Relaxed structures: I4/mmm RbAgO(110) on F-43m BeSe(100)

2 cells of RbAgO(110) on 6 of BeSe(100), with [1-1-1] along [01-1]; the film is strained by +3.5% and −4.9% in the plane and +0.7% along its normal. The learned potential PET-MAD placed the film on the substrate, for up to three pairs of terminations. DFT then relaxed up to 6 Å on each side of the interface, with the rest of the substrate held and the rest of the film rigid, and the same atoms of each slab alone.

The interface (24 Ag, 42 Be, 24 O, 24 Rb and 42 Se atoms), relaxed in r2SCAN+rVV10:
156
Lattice="0 7.291 0 -10.9365 -3.6455 0 0 0 50.4" pbc="T T F"
Be -9.101 -1.821 6.634
Be -5.456 1.825 6.634
Be -1.81 5.47 6.634
Se -5.467 -0.166 6.709
Se -9.114 0.169 6.709
Se -1.823 0.169 6.709
Se -9.112 3.479 6.709
Se -1.821 3.479 6.709
Se -5.468 3.814 6.709
Be -10.935 -3.645 8.045
Be -7.29 0 8.045
Be -3.645 -0.004 8.047
Be -7.29 3.641 8.047
Be -3.644 3.646 8.045
Be 0.001 3.641 8.047
Se -10.93 -1.826 9.354
Se -7.296 -1.824 9.351
Se -7.284 1.82 9.354
Se -3.651 1.821 9.351
Se -3.639 5.465 9.354
Se -0.005 5.467 9.351
Be -9.113 -1.823 10.64
Be -5.468 -1.822 10.63
Be -9.114 1.823 10.63
Be -5.468 1.823 10.64
Be -1.823 1.823 10.63
Be -1.822 5.468 10.64
Se -9.114 0 11.914
Se -5.468 0 11.914
Se -1.823 0 11.914
Se -9.114 3.646 11.914
Se -5.468 3.646 11.914
Se -1.823 3.646 11.914
Be -7.291 0 13.203
Be -3.646 0 13.203
Be 0 0 13.203
Be -7.291 3.646 13.203
Be -3.646 3.646 13.203
Be 0 3.645 13.203
Se -7.291 -1.823 14.492
Se -7.291 1.823 14.492
Se -3.646 1.823 14.492
Se 0 1.823 14.492
Se -3.646 5.468 14.492
Se 0 5.468 14.492
Be -9.114 -1.823 15.781
Be -5.468 -1.823 15.781
Be -9.114 1.823 15.781
Be -5.468 1.823 15.781
Be -1.823 1.823 15.781
Be -1.823 5.468 15.781
Se -9.114 0 17.069
Se -5.468 0 17.069
Se -1.823 0 17.069
Se -9.114 3.646 17.069
Se -5.468 3.646 17.069
Se -1.823 3.646 17.069
Be -3.645 0.002 18.319
Be -3.646 3.648 18.325
Be -10.92 -0.012 18.389
Be -7.304 0.009 18.363
Be -10.922 3.632 18.371
Be -7.308 3.655 18.374
Se -3.627 1.819 19.578
Se -3.662 5.478 19.582
Se -10.892 -1.859 19.693
Se -7.346 -1.798 19.68
Se -10.906 1.823 19.679
Se -7.315 1.824 19.66
Be -5.432 1.864 20.842
Be -5.482 -1.802 20.854
Be -1.826 1.776 20.881
Be -1.858 5.438 20.87
Be -9.097 1.843 21.043
Be -9.118 -1.842 21.097
Se -1.928 3.599 22.109
Se -5.307 3.69 22.113
Se -1.843 -0.051 22.173
Se -5.547 0.069 22.158
Se -9.204 0.029 22.449
Se -9.003 3.598 22.443
Be -3.703 -0.139 23.252
Be -6.982 3.244 23.298
Be -0.278 4.05 23.325
Rb -7.078 -1.466 24.603
Ag -5.281 1.346 24.686
O -3.81 -0.294 24.779
O -6.596 3.018 24.781
Rb -3.453 4.103 24.795
O -0.532 4.417 24.813
Rb -1.028 -0.06 25.114
Ag -10.357 -1.014 25.165
Rb -8.96 1.946 25.244
O -9.331 -2.723 25.531
Ag -4.198 -0.448 26.814
Ag -6.295 3.061 26.861
Ag -0.628 4.517 26.938
Ag -9.65 -2.551 27.46
O -4.417 -0.652 28.853
Ag -5.262 1.204 28.894
O -6.087 3.063 28.919
O -0.664 4.853 28.971
Ag -10.764 -0.63 29.248
Rb -7.122 -1.723 29.334
Rb -1.653 0.1 29.334
Rb -8.827 2.239 29.332
Rb -3.359 4.062 29.332
O -9.932 -2.474 29.456
Rb -9.855 -2.634 31.965
Rb -4.386 -0.811 31.965
Rb -6.093 3.15 31.965
Rb -0.625 4.973 31.965
O -7.149 -1.604 32.147
O -1.68 0.219 32.147
Ag -7.973 0.259 32.146
O -8.796 2.122 32.147
Ag -2.505 2.082 32.146
O -3.327 3.945 32.147
Ag -7.156 -1.627 34.196
Ag -1.688 0.196 34.196
Ag -8.79 2.145 34.196
Ag -3.322 3.968 34.196
O -7.151 -1.604 36.244
O -1.683 0.219 36.244
Ag -7.974 0.26 36.246
O -8.793 2.125 36.244
Ag -2.506 2.083 36.246
O -3.325 3.948 36.244
Rb -9.856 -2.635 36.428
Rb -4.388 -0.812 36.428
Rb -6.093 3.151 36.426
Rb -0.625 4.973 36.426
Rb -7.12 -1.723 39.059
Rb -1.652 0.1 39.059
Rb -8.828 2.239 39.059
Rb -3.359 4.061 39.059
O -9.883 -2.515 39.241
Ag -10.707 -0.652 39.24
O -4.415 -0.692 39.241
Ag -5.239 1.17 39.24
O -6.062 3.033 39.241
O -0.593 4.856 39.241
Ag -9.85 -2.533 41.291
Ag -4.381 -0.71 41.291
Ag -6.084 3.062 41.289
Ag -0.616 4.885 41.289
O -9.814 -2.495 43.338
O -4.346 -0.672 43.338
O -6.103 3.024 43.335
O -0.634 4.846 43.335
Ag -10.7 -0.651 43.357
Ag -5.232 1.172 43.357
Rb -7.045 -1.779 43.698
Rb -1.576 0.044 43.698
Rb -8.884 2.302 43.69
Rb -3.416 4.125 43.69

The strained slab of I4/mmm RbAgO(110) alone (24 Ag, 24 O and 24 Rb atoms), relaxed in r2SCAN+rVV10:
72
Lattice="0 7.291 0 -10.9365 -3.6455 0 0 0 33.6" pbc="T T F"
Rb -7.028 -1.773 7.391
Rb -1.559 0.049 7.394
Rb -8.868 2.3 7.398
Rb -3.401 4.127 7.38
O -9.809 -2.49 7.661
O -4.342 -0.666 7.66
Ag -10.681 -0.647 7.65
Ag -5.212 1.177 7.651
O -6.083 3.02 7.66
O -0.618 4.84 7.66
Ag -9.847 -2.517 9.71
Ag -4.378 -0.696 9.709
Ag -6.065 3.038 9.71
Ag -0.599 4.858 9.71
O -9.873 -2.521 11.759
Ag -10.7 -0.657 11.766
O -4.405 -0.699 11.758
Ag -5.232 1.165 11.765
O -6.058 3.03 11.759
O -0.59 4.853 11.759
Rb -7.112 -1.727 11.939
Rb -1.644 0.096 11.939
Rb -8.818 2.235 11.938
Rb -3.35 4.058 11.938
Rb -9.845 -2.638 14.57
Rb -4.377 -0.815 14.57
Rb -6.084 3.146 14.571
Rb -0.616 4.969 14.571
O -7.139 -1.608 14.753
O -1.671 0.215 14.753
Ag -7.964 0.255 14.752
O -8.786 2.118 14.752
Ag -2.496 2.078 14.752
O -3.318 3.941 14.752
Ag -7.147 -1.631 16.802
Ag -1.679 0.192 16.802
Ag -8.781 2.141 16.801
Ag -3.313 3.964 16.801
O -7.142 -1.608 18.85
O -1.674 0.215 18.85
O -8.783 2.121 18.85
O -3.315 3.944 18.85
Ag -7.965 0.256 18.852
Ag -2.497 2.079 18.852
Rb -9.847 -2.639 19.033
Rb -4.378 -0.816 19.033
Rb -6.084 3.147 19.032
Rb -0.616 4.97 19.032
Rb -7.111 -1.727 21.664
Rb -1.643 0.096 21.664
Rb -8.818 2.235 21.665
Rb -3.35 4.058 21.665
O -9.873 -2.519 21.847
Ag -10.698 -0.656 21.846
O -4.405 -0.696 21.847
Ag -5.23 1.167 21.846
O -6.052 3.03 21.846
O -0.584 4.852 21.846
Ag -9.84 -2.537 23.897
Ag -4.372 -0.714 23.897
Ag -6.074 3.058 23.894
Ag -0.606 4.881 23.894
O -9.805 -2.499 25.943
O -4.336 -0.676 25.943
O -6.093 3.02 25.941
O -0.625 4.843 25.941
Ag -10.691 -0.655 25.962
Ag -5.223 1.168 25.962
Rb -7.035 -1.783 26.303
Rb -1.567 0.04 26.303
Rb -8.875 2.298 26.295
Rb -3.406 4.121 26.295

The interface (24 Ag, 42 Be, 24 O, 24 Rb and 42 Se atoms), relaxed in r2SCAN+rVV10:
156
Lattice="0 7.291 0 -10.9365 -3.6455 0 0 0 53.76" pbc="T T F"
Se -5.472 -0.001 6.831
Se -9.117 3.645 6.831
Se -1.826 3.645 6.831
Be -6.823 -0.001 8.379
Be -4.125 -0.001 8.381
Be -10.468 3.644 8.379
Be -7.77 3.645 8.381
Be -3.177 3.644 8.379
Be -0.479 3.644 8.381
Se -7.295 -1.823 9.537
Se -7.29 1.821 9.536
Se -3.649 1.822 9.537
Se 0 1.821 9.536
Se -3.645 5.467 9.536
Se -0.004 5.468 9.537
Be -9.116 -1.798 10.837
Be -9.115 1.795 10.832
Be -5.47 1.847 10.837
Be -1.824 1.795 10.832
Be -5.47 5.441 10.832
Be -1.825 5.493 10.837
Se -9.113 0 12.127
Se -5.468 -0.004 12.104
Se -1.822 0 12.127
Se -9.113 3.642 12.104
Se -5.468 3.645 12.127
Se -1.822 3.642 12.104
Be -7.291 0 13.395
Be -3.646 0 13.395
Be 0 0 13.395
Be -7.291 3.646 13.395
Be -3.646 3.646 13.395
Be 0 3.645 13.395
Se -7.291 -1.823 14.683
Se -7.291 1.823 14.683
Se -3.646 1.823 14.683
Se 0 1.823 14.683
Se -3.646 5.468 14.683
Se 0 5.468 14.683
Be -9.114 -1.823 15.972
Be -5.468 -1.823 15.972
Be -9.114 1.823 15.972
Be -5.468 1.823 15.972
Be -1.823 1.823 15.972
Be -1.823 5.468 15.972
Se -9.114 0 17.261
Se -5.468 0 17.261
Se -1.823 0 17.261
Se -9.114 3.646 17.261
Se -5.468 3.646 17.261
Se -1.823 3.646 17.261
Be -7.291 0 18.55
Be -3.646 0 18.55
Be 0 0 18.55
Be -7.291 3.646 18.55
Be -3.646 3.646 18.55
Be 0 3.646 18.55
Se -7.289 -1.822 19.829
Se -7.288 1.822 19.848
Se -3.649 1.824 19.828
Se -3.652 5.468 19.847
Se 0.001 5.466 19.823
Se -0.001 1.824 19.85
Be -9.087 -1.82 21.121
Be -5.495 -1.819 21.132
Be -9.136 1.815 21.114
Be -5.445 1.829 21.129
Be -1.852 1.823 21.118
Be -1.802 5.465 21.107
Se -9.111 0.002 22.434
Se -5.475 0.01 22.438
Se -1.829 -0.009 22.411
Se -9.104 3.637 22.412
Se -5.469 3.649 22.443
Se -1.831 3.651 22.424
Be -10.93 -3.192 23.535
Be -3.649 -0.494 23.568
Be -7.294 0.517 23.596
Be -7.295 3.138 23.582
Be -0.008 3.16 23.557
Be -3.645 4.153 23.587
Se -0.043 1.79 25.099
Se -7.351 1.835 25.191
Se -3.66 5.482 25.169
Rb -4.793 0.636 27.832
Rb -6.649 4.753 27.751
Rb -1.169 6.608 27.769
Rb -10.269 -1.12 28.287
O -7.534 -0.059 28.327
O -2.156 1.743 28.344
Ag -8.405 1.79 28.295
O -9.305 3.622 28.339
Ag -2.996 3.596 28.329
O -3.851 5.445 28.338
Ag -7.561 -0.116 30.36
Ag -2.181 1.679 30.375
Ag -9.287 3.601 30.372
Ag -3.833 5.472 30.37
O -7.628 -0.134 32.409
Ag -8.457 1.725 32.421
O -2.169 1.698 32.423
O -9.284 3.586 32.422
Ag -2.993 3.563 32.422
O -3.814 5.426 32.422
Rb -10.338 -1.16 32.575
Rb -4.87 0.663 32.575
Rb -6.575 4.625 32.574
Rb -1.107 6.448 32.574
Rb -7.603 -0.248 35.206
Rb -2.134 1.575 35.206
Rb -9.31 3.713 35.206
Rb -3.841 5.536 35.206
O -10.365 -1.04 35.389
O -4.897 0.782 35.389
Ag -5.721 2.645 35.387
O -6.544 4.508 35.388
Ag -0.253 4.468 35.387
O -1.075 6.331 35.388
Ag -10.373 -1.064 37.437
Ag -4.904 0.759 37.437
Ag -6.538 4.531 37.437
Ag -1.07 6.354 37.437
O -10.367 -1.041 39.485
O -4.899 0.782 39.485
Ag -5.722 2.646 39.487
O -6.541 4.511 39.485
Ag -0.254 4.468 39.487
O -1.073 6.333 39.485
Rb -7.604 -0.249 39.669
Rb -2.136 1.574 39.669
Rb -9.309 3.714 39.667
Rb -3.841 5.537 39.667
Rb -10.337 -1.159 42.3
Rb -4.869 0.663 42.3
Rb -6.576 4.625 42.3
Rb -1.107 6.447 42.3
O -7.631 -0.129 42.482
Ag -8.455 1.734 42.481
O -2.163 1.694 42.482
O -9.278 3.596 42.482
Ag -2.987 3.556 42.481
O -3.81 5.419 42.482
Ag -7.598 -0.147 44.532
Ag -2.129 1.676 44.532
Ag -9.3 3.625 44.53
Ag -3.832 5.448 44.53
O -7.562 -0.109 46.579
Ag -8.448 1.735 46.598
O -2.094 1.714 46.579
O -9.319 3.587 46.576
Ag -2.98 3.558 46.598
O -3.851 5.41 46.576
Rb -10.261 -1.216 46.939
Rb -4.793 0.607 46.939
Rb -6.632 4.688 46.931
Rb -1.164 6.51 46.931
